Relaxed structures: amorphous Si35Ge34Te31

A learned potential made each cell by melting and quenching, and DFT then relaxed it at 0 K.

A cell of the glass, with its volume free (34 Ge, 35 Si and 31 Te atoms), relaxed in r2SCAN+rVV10:
100
Lattice="13.8035 0 0 0 13.8035 0 0 0 13.8035" pbc="T T T"
Si 6.853 4.197 0.041
Si 12.541 6.355 0.003
Si 12.765 2.652 0.214
Te 12.34 12.017 0.335
Te 10.365 1.553 0.51
Si 8.024 6.101 0.783
Ge 10.893 10.031 1.133
Si 3.213 2.554 1.348
Si 6.335 7.648 1.283
Si 8.709 10.989 1.321
Te 2.827 0.04 1.845
Si 5.494 3.174 1.77
Si 2.22 6.308 1.892
Si 11.9 5.674 2.135
Te 5.489 11.39 2.319
Ge 13.26 3.647 2.399
Si 9.546 5.3 2.372
Si 7.223 9.498 2.394
Ge 7.222 1.55 2.606
Ge 9.291 2.932 2.55
Si 1.844 4.084 2.613
Ge 4.507 6.936 2.639
Te 1.647 9.885 2.6
Ge 8.621 12.996 2.815
Ge 13.234 13.41 3.199
Si 4.85 4.736 3.473
Si 1.068 7.524 3.514
Ge 11.62 9.575 3.49
Si 12.527 7.345 3.633
Ge 10.8 13.641 4.047
Ge 13.541 11.052 4.067
Si 8.511 5.98 4.409
Ge 3.704 10.771 4.381
Ge 8.014 8.357 4.471
Ge 10.442 2.243 4.586
Si 12.761 2.762 4.597
Si 2.786 4.621 4.736
Ge 4.19 8.297 4.714
Si 6.89 2.105 4.907
Ge 6.654 4.509 4.936
Ge 8.443 11.738 4.976
Si 9.877 9.747 5.17
Te 4.562 1.187 5.283
Te 0.49 0.95 5.357
Si 2.334 6.963 5.417
Si 12.034 6.434 5.715
Si 6.194 8.688 6.009
Te 13.608 4.549 6.186
Si 0.723 10.593 6.229
Te 6.152 11.221 6.165
Ge 8.736 1.984 6.388
Si 3.569 3.208 6.472
Te 9.75 5.875 6.599
Te 9.707 13.324 6.668
Te 2.723 11.944 6.821
Ge 1.259 8.395 7.121
Si 11.096 9.723 7.247
Te 5.46 4.739 7.282
Ge 12.709 7.919 7.383
Te 12.626 11.737 7.443
Ge 8.267 3.478 8.388
Te 6.313 7.904 8.462
Ge 13.497 2.711 8.668
Te 2.608 2.457 8.763
Ge 1.601 13.55 9.066
Ge 2.114 8.603 9.449
Ge 10.024 9.876 9.406
Te 6.867 12.097 9.441
Te 6.412 1.847 9.543
Te 10.483 2.41 9.496
Te 12.001 6.514 9.478
Si 7.648 9.656 9.731
Te 2.343 5.957 9.845
Ge 0.033 4.724 10.245
Ge 4.031 10.227 10.23
Te 10.664 12.204 10.418
Te 8.736 5.891 10.612
Te 0.219 10.094 10.609
Te 13.355 0.775 10.684
Ge 11.722 8.818 10.867
Te 3.283 12.896 11.103
Si 10.225 4 11.438
Si 8.38 12.641 11.408
Si 7.638 1.085 11.602
Ge 7.519 9.003 12.034
Te 5.171 5.311 12.231
Ge 12.427 4.444 12.365
Si 8.641 2.873 12.755
Te 2.455 2.988 12.755
Si 9.002 7.251 12.751
Te 3.702 9.347 12.811
Si 5.631 7.779 12.865
Ge 0.606 1.177 12.998
Si 7.606 11.179 13.074
Ge 11.152 8.204 13.209
Te 5.846 0.773 13.324
Ge 5.262 11.84 13.433
Ge 1.783 12.833 13.401
Te 1.195 6.947 13.468
Ge 0.654 10.459 13.573

A cell of the glass, with its volume free (34 Ge, 35 Si and 31 Te atoms), relaxed in r2SCAN+rVV10:
100
Lattice="13.9782 0 0 0 13.9782 0 0 0 13.9782" pbc="T T T"
Te 10.424 1.255 0.059
Te 6.692 6.908 0.128
Te 0.272 8.125 0.158
Si 3.443 13.695 0.244
Te 10.788 7.164 0.314
Si 1.42 10.387 0.319
Te 3.829 9.746 0.427
Ge 2.089 3.415 0.499
Te 8.135 10.107 0.946
Ge 6.491 4.505 1.044
Ge 5.065 11.975 1.323
Te 7.136 0.492 1.517
Si 2.184 1.197 1.495
Si 8.649 7.714 1.483
Si 0.033 0.241 1.725
Si 12.368 8.457 1.797
Te 8.898 3.875 1.968
Ge 0.407 11.799 2.037
Si 12.194 10.761 2.167
Te 2.55 4.993 2.692
Si 5.79 1.828 3.221
Ge 6.961 10.907 3.185
Ge 3.57 0.995 3.435
Te 12.326 4.866 3.431
Ge 5.797 4.25 3.536
Te 2.335 8.782 3.56
Ge 4.058 12.545 3.589
Si 8.51 7.309 3.789
Si 12.537 7.345 3.839
Ge 13.281 0.892 4.037
Ge 1.934 11.349 3.959
Si 8.057 4.999 4.062
Si 11.278 11.439 4.268
Te 8.989 12.397 4.275
Te 10.738 1.664 4.358
Si 0.625 4.536 4.402
Te 6.517 8.597 4.476
Ge 10.518 7.692 5.109
Si 0.43 8.123 5.06
Ge 12.918 12.875 5.339
Te 6.904 1.104 5.358
Ge 0.801 2.377 5.354
Si 3.163 2.022 5.529
Ge 4.578 4 5.798
Ge 5.318 12.979 5.791
Ge 11.222 9.848 6.047
Si 0.838 11.656 6.057
Ge 0.931 6.131 6.204
Ge 8.637 4.34 6.319
Si 13.614 9.726 6.587
Si 10.183 2.475 6.75
Te 4.027 8.633 6.89
Si 9.887 6.314 7.001
Ge 3.725 0.359 7.15
Ge 2.977 5.295 7.153
Si 6.457 3.955 7.428
Te 6.973 11.723 7.603
Si 0.234 2.46 7.662
Si 1.977 12.838 7.742
Ge 9.493 10.222 7.867
Te 12.146 13.372 7.974
Ge 11.992 3.15 8.234
Te 8.942 0.773 8.303
Si 13.631 6.479 8.273
Si 11.531 5.521 8.449
Te 8.435 7.896 8.364
Si 5.153 10.186 8.5
Si 4.015 6.821 8.601
Si 0.446 0.36 8.715
Si 1.847 3.85 8.677
Ge 6.746 2.081 8.946
Te 13.645 9.046 9.07
Ge 3.305 11.466 9.224
Si 4.584 1.049 9.302
Te 6.071 5.6 9.379
Ge 3.056 2.642 10.329
Te 0.762 5.476 10.276
Si 1.89 9.854 10.383
Te 9.914 10.723 10.401
Si 11.485 2.816 10.613
Ge 11.149 13.018 10.593
Ge 3.432 7.922 10.665
Si 4.296 13.125 10.652
Te 10.691 5.27 10.822
Te 5.763 9.244 10.757
Ge 1.201 1.138 10.932
Ge 9.8 1.135 11.326
Te 7.635 3.105 11.301
Te 6.431 12.925 12.007
Ge 13.366 2.297 12.105
Ge 2.416 13.338 12.11
Ge 1.013 11.333 12.153
Si 3.553 3.899 12.421
Ge 12.767 12.419 12.424
Te 3.386 6.412 12.823
Ge 5.677 3.039 13.105
Si 12.783 0.554 13.634
Si 5.47 0.707 13.61
Te 13.7 4.237 13.814
Te 10.983 11.264 13.953

A cell of the glass, with its volume free (34 Ge, 35 Si and 31 Te atoms), relaxed in r2SCAN+rVV10:
100
Lattice="13.8902 0 0 0 13.8902 0 0 0 13.8902" pbc="T T T"
Te 9.513 10.33 0.062
Te 6.862 7.568 0.468
Si 0.933 11.805 0.501
Te 6.043 0.95 0.648
Si 0.051 0.093 0.737
Ge 3.387 0.79 0.996
Si 11.669 13.621 1.25
Si 11.224 2.045 1.488
Te 1.063 5.136 1.536
Te 8.893 3.083 1.798
Si 13.096 8.731 1.803
Te 9.938 6.565 1.954
Te 3.304 8.246 1.955
Si 10.774 9.102 1.963
Ge 5.967 9.622 2.106
Te 4.921 4.391 2.331
Ge 1.315 1.117 2.483
Ge 0.587 10.575 2.546
Ge 7.163 1.467 2.962
Ge 13.462 6.702 3.072
Si 0.756 3.29 3.194
Ge 12.245 3.23 3.319
Ge 7.872 11.216 3.348
Si 11.327 12.589 3.37
Ge 4.315 11.969 3.54
Si 2.698 10.139 3.572
Ge 4.226 6.485 3.725
Si 10.172 10.535 3.773
Ge 11.412 5.52 3.984
Si 5.654 2.874 4.23
Ge 13.451 12.044 4.158
Si 8.034 13.499 4.174
Si 0.924 0.023 4.574
Te 6.296 7.8 4.61
Ge 10.206 0.177 4.946
Ge 0.91 7.315 5.093
Si 3.138 13.492 5.098
Si 2.057 3.446 5.153
Ge 6.131 11.216 5.218
Si 11.628 2.079 5.289
Si 3.827 1.886 5.372
Si 2.63 5.679 5.406
Si 2.432 9.095 5.617
Te 7.187 4.038 5.891
Si 10.965 10.008 5.98
Te 6.536 13.729 6.166
Si 13.512 1.072 6.262
Ge 13.038 11.217 6.401
Te 10.64 7.583 6.574
Ge 4.657 8.602 6.737
Ge 13.155 6.903 6.873
Si 1.381 10.642 7.014
Te 10.687 3.607 7.129
Ge 0.867 2.894 7.174
Ge 4.003 6.213 7.27
Si 10.243 13.421 7.281
Ge 7.079 10.717 7.543
Ge 9.524 11.181 7.492
Te 2.994 12.561 7.486
Ge 13.024 4.55 7.647
Si 12.548 13.278 7.615
Si 5.455 4.368 7.714
Te 4.28 2.067 7.933
Te 7.196 8.216 8.436
Te 8.831 1.059 8.756
Te 13.341 8.212 9.209
Si 1.263 10.005 9.218
Ge 1.944 3.045 9.451
Ge 3.12 6.677 9.487
Si 6.388 4.546 9.88
Te 3.566 9.291 9.888
Te 10.478 10.405 9.882
Si 12.845 13.292 9.94
Te 6.511 11.77 9.954
Te 8.693 5.55 10.124
Te 13.224 4.542 10.318
Si 0.914 6.511 10.431
Ge 0.554 1.146 10.654
Ge 7.727 9.449 10.717
Si 0.389 11.594 10.709
Te 6.261 2.263 10.924
Si 10.737 12.745 10.979
Te 2.514 13.067 11.09
Ge 8.425 13.674 11.054
Te 4.73 5.819 11.359
Te 10.681 2.255 11.593
Te 11.326 7.453 12.175
Ge 5.774 8.712 12.296
Ge 8.947 4.131 12.378
Te 1.536 7.366 12.699
Si 13.441 10.838 12.795
Si 0.261 1.795 12.992
Te 2.64 2.728 13.217
Ge 11.351 12.057 13.242
Ge 6.554 3.573 13.296
Si 13.276 8.551 13.352
Si 12.161 3.101 13.51
Ge 10.899 5.293 13.558
Te 5.461 11.278 13.602
Ge 3.12 12.479 13.701

A cell of the glass, with its volume free (34 Ge, 35 Si and 31 Te atoms), relaxed in r2SCAN+rVV10:
100
Lattice="14.246 0 0 0 14.246 0 0 0 14.246" pbc="T T T"
Ge 3.808 13.96 0.336
Te 9.908 7.573 0.482
Te 6.245 8.238 0.602
Si 1.578 8.271 0.844
Ge 9.16 11.814 0.98
Ge 1.377 5.783 1.121
Te 7.513 4.478 1.455
Te 13.551 9.223 1.456
Ge 5.072 10.384 1.544
Si 6.024 2.448 1.619
Si 7.15 12.891 1.621
Te 0.149 2.114 1.956
Te 3.894 5.501 2.264
Ge 2.942 9.534 2.446
Si 7.435 0.768 2.508
Te 9.888 1.317 2.567
Si 3.281 13.673 2.624
Si 4.174 3.063 2.955
Te 1.605 11.757 2.983
Si 2.336 1.537 3.098
Te 10.334 10.849 3.092
Si 6.363 11.439 3.283
Ge 8.978 3.619 3.422
Te 10.719 5.504 3.632
Si 5.007 13.133 4.138
Te 6.403 7.53 4.291
Te 0.646 5.808 4.493
Ge 3.761 8.373 4.574
Si 8.296 11.194 4.629
Ge 6.931 0.171 4.754
Si 4.275 2.894 5.297
Te 12.044 8.259 5.407
Te 2.043 1.729 5.609
Te 12.415 2.025 5.551
Ge 8.991 13.305 5.641
Ge 7.909 3.677 5.691
Si 11.667 4.434 5.717
Si 2.659 6.558 5.812
Ge 7.775 9.212 5.88
Te 3.313 12.624 6.016
Ge 6.269 1.947 6.201
Ge 6.486 5.653 6.183
Si 13.145 6.155 6.293
Ge 3.829 10.034 6.396
Ge 4.207 4.903 6.477
Ge 9.861 8.27 6.896
Ge 9.831 4.204 7.196
Te 1.427 9.737 7.446
Si 6.003 9.687 7.464
Si 8.122 13.278 7.923
Si 12.974 2.057 8.018
Ge 1.899 7.263 8.007
Si 6.507 0.777 8.245
Si 9.443 6.325 8.205
Ge 4.743 13.272 8.159
Si 14.105 6.054 8.432
Ge 7.126 6.171 8.517
Te 10.844 10.134 8.506
Si 6.504 11.701 8.456
Te 0.689 3.633 8.598
Te 13.748 14.007 8.633
Ge 3.857 4.331 8.875
Si 5.704 7.998 9.079
Te 10.91 3.023 9.337
Si 3.757 6.71 9.408
Si 6.142 4.301 9.732
Si 9.603 13.415 9.762
Ge 11.898 12.516 9.93
Te 3.109 12.231 9.954
Si 6.973 2.124 10.089
Si 5.447 11.482 10.515
Te 10.448 6.459 10.562
Ge 13.195 6.662 10.621
Ge 9.171 1.334 10.663
Si 10.581 9.044 10.8
Te 3.261 1.629 10.874
Ge 6.135 9.273 11.059
Ge 8.472 9.869 11.678
Ge 8.608 12.331 11.66
Ge 5.678 1.054 11.829
Ge 3.747 6.344 11.791
Ge 12.908 9.075 11.75
Si 6.336 12.937 12.045
Te 13.432 2.324 12.148
Si 14.003 4.866 12.134
Te 6.066 5.122 12.131
Te 12.359 12.515 12.632
Ge 4.58 8.403 12.735
Ge 2.038 5.11 13.018
Te 2.339 9.708 13.04
Si 2.871 2.846 13.069
Te 9.517 1.423 13.287
Si 10.059 13.137 13.377
Te 1.471 13.461 13.518
Si 0.98 1.657 13.815
Si 4.828 1.839 13.936
Si 12.283 7.95 13.886
Ge 8.494 9.65 14.109
Te 12.597 5.429 14.184
Ge 5.527 12.308 14.209

A cell of the glass, with its volume free (34 Ge, 35 Si and 31 Te atoms), relaxed in r2SCAN+rVV10:
100
Lattice="13.8871 0 0 0 13.8871 0 0 0 13.8871" pbc="T T T"
Te 0.105 4.347 0.029
Si 9.528 8.217 0.209
Te 9.472 4.234 0.383
Ge 13.184 0.868 0.534
Si 2.298 9.642 0.63
Si 7.377 7.631 0.904
Si 2.86 7.326 1.015
Si 7.694 11.425 1.133
Si 3.918 11.19 1.221
Te 6.718 1.399 1.388
Si 0.799 6.27 1.498
Si 13.237 8.084 1.483
Ge 12.029 12.848 1.577
Si 2.864 13.258 1.559
Te 3.403 3.259 1.792
Ge 7.994 5.609 2.148
Ge 10.951 7.696 2.118
Ge 13.071 2.671 2.242
Si 4.4 0.971 2.399
Ge 7.149 9.509 2.485
Si 0.699 9.703 2.459
Si 7.93 13.328 2.483
Ge 5.896 4.285 2.813
Si 4.872 9.949 2.942
Si 10.232 13.852 2.937
Si 3.766 7.92 3.097
Te 10.604 10.159 3.074
Te 10.559 2.457 3.155
Ge 13.56 11.768 3.162
Si 1.654 13.029 3.535
Te 0.426 5.334 3.825
Te 0.752 1.425 4.148
Ge 9.681 6.83 4.246
Ge 2.581 3.782 4.408
Te 4.917 6.189 4.502
Te 1.901 8.859 4.572
Ge 8.632 9.17 4.608
Si 4.842 1.034 4.733
Te 6.568 12.936 4.811
Si 4.675 11.019 4.993
Te 6.422 2.958 5.096
Si 12.33 11.425 5.22
Te 10.549 13.252 5.384
Te 12.034 7.785 5.694
Ge 2.58 12.276 5.665
Te 9.422 4.758 5.964
Te 5.97 9.29 6.37
Te 13.082 3.111 6.537
Ge 10.752 9.993 6.462
Ge 3.239 0.616 6.584
Te 0.379 11.362 6.931
Ge 1.918 2.866 6.973
Te 1.64 6.271 7.337
Si 13.415 5.04 8.049
Te 5.023 4.915 8.212
Ge 12.022 6.924 8.157
Te 7.073 11.154 8.178
Te 5.171 0.635 8.394
Ge 9.94 5.636 8.39
Te 3.403 9.305 8.53
Te 11.765 0.704 8.583
Te 7.99 7.455 8.923
Ge 11.232 10.249 8.94
Si 2.856 5.371 9.342
Ge 13.069 8.722 9.621
Te 7.772 2.607 9.666
Te 1.756 13.075 9.767
Te 2.042 2.936 9.854
Ge 5.08 10.745 9.874
Si 10.998 12.48 9.895
Si 9.883 3.906 10.201
Ge 13.559 4.04 10.202
Si 4.234 12.993 10.175
Si 9.569 8.984 10.277
Si 6.108 4.377 10.407
Ge 1.603 9.055 10.425
Ge 8.659 12.948 10.417
Si 11.765 2.399 10.526
Ge 7.264 6.253 11.216
Ge 2.346 6.814 11.171
Ge 8.367 10.662 11.425
Si 12.592 7.743 11.747
Ge 0.173 5.847 11.811
Ge 12.42 12.712 11.775
Si 6.138 9.951 11.894
Si 9.309 5.317 11.976
Ge 10.316 7.424 11.974
Si 0.934 12.599 12.139
Te 5.17 13.871 12.357
Si 11.699 0.997 12.491
Si 1.269 10.292 12.519
Te 4.815 3.968 12.577
Si 6.122 7.744 12.738
Te 9.222 0.47 12.769
Ge 4.048 6.545 12.923
Ge 13.053 9.429 13.35
Ge 1.67 0.555 13.601
Ge 9.405 10.55 13.614
Si 11.611 11.37 13.586
Ge 5.712 11.569 13.596

A cell of the glass, with its volume free (34 Ge, 35 Si and 31 Te atoms), relaxed in r2SCAN+rVV10:
100
Lattice="14.0595 0 0 0 14.0595 0 0 0 14.0595" pbc="T T T"
Te 7.8 9.268 0.008
Ge 7.497 6.653 0.485
Ge 9.722 0.972 0.564
Te 4.62 11.934 0.793
Ge 4.993 5.869 0.929
Si 0.911 2.138 1.086
Ge 1.692 6.28 1.122
Te 7.794 13.386 1.081
Si 2.336 12.907 1.312
Si 11.773 0.04 1.421
Te 8.799 3.262 1.374
Te 4.046 8.322 1.548
Ge 11.836 5.497 1.553
Ge 9.537 6.576 1.967
Te 0.886 10.913 2.013
Si 9.16 8.975 2.116
Te 13.609 7.306 2.326
Te 11.329 10.224 2.295
Si 13.134 1.629 2.508
Te 2.876 2.604 2.628
Si 10.925 12.621 3.055
Si 2.852 0.18 3.234
Si 12.13 3.674 3.214
Si 8.704 13.24 3.424
Te 6.292 4.466 3.716
Ge 5.487 8.407 3.675
Ge 9.863 3.263 3.808
Te 5.257 13.943 3.76
Ge 7.772 9.304 4.04
Ge 8.749 5.546 4.099
Si 13.605 0.58 4.643
Ge 8.814 1.264 4.802
Si 5.026 6.364 4.918
Si 7.694 11.594 4.86
Te 13.731 4.42 4.985
Te 2.588 6.222 5.045
Ge 11.972 12.988 5.187
Te 1.582 13.166 5.168
Te 3.982 9.956 5.344
Ge 12.798 10.607 5.528
Si 5.472 12.129 5.5
Ge 6.686 2.345 5.709
Ge 8.266 7.468 5.677
Si 10.445 0.405 6.348
Si 13.688 2.271 6.27
Si 6.22 7 6.783
Ge 10.703 10.132 6.878
Si 8.656 11.387 6.967
Te 3.5 2.518 7.072
Te 11.605 6.212 7.249
Ge 8.218 3.373 7.351
Si 9.817 7.989 7.375
Si 5.213 8.993 7.513
Ge 11.712 2.014 7.59
Ge 3.032 5.268 7.637
Ge 13.901 10.745 7.851
Ge 5.378 12.558 7.918
Si 1.168 2.363 8.034
Si 10.476 4.054 8.026
Si 6.788 10.617 8.135
Ge 9.267 13.418 8.089
Te 1.111 8.464 8.306
Si 1.297 12.535 8.281
Te 6.485 5.211 8.594
Ge 8.002 1.331 8.908
Te 0.708 4.655 8.94
Si 11.762 10.635 8.979
Ge 3.362 11.743 9.043
Ge 3.417 9.273 9.167
Si 5.825 0.439 9.293
Ge 0.715 0.458 9.462
Ge 4.798 2.616 9.528
Si 9.13 8.187 9.617
Ge 12.375 0.774 9.676
Ge 11.013 12.798 9.654
Si 9.991 4.228 10.289
Ge 8.432 6.012 10.268
Te 7.289 9.784 10.447
Te 11.291 8.879 10.748
Si 8.77 2.339 10.976
Si 3.573 12.701 11.231
Si 2.042 0.409 11.554
Te 5.996 13.327 11.551
Te 3.222 2.574 11.653
Ge 3.658 8.701 11.667
Te 9.781 12.509 11.937
Ge 12.361 1.594 12.042
Te 11.314 5.499 11.997
Te 4.688 6.241 12.148
Si 10.067 0.92 12.289
Si 7.263 5.705 12.332
Te 13.303 11.451 12.293
Te 6.806 3.197 12.386
Te 1.209 7.943 12.708
Ge 3.352 10.935 12.833
Si 13.013 13.706 13.464
Si 1.129 10.368 13.597
Te 0.559 4.163 13.66
Si 1.189 0.215 13.79
Ge 11.93 3.665 13.789
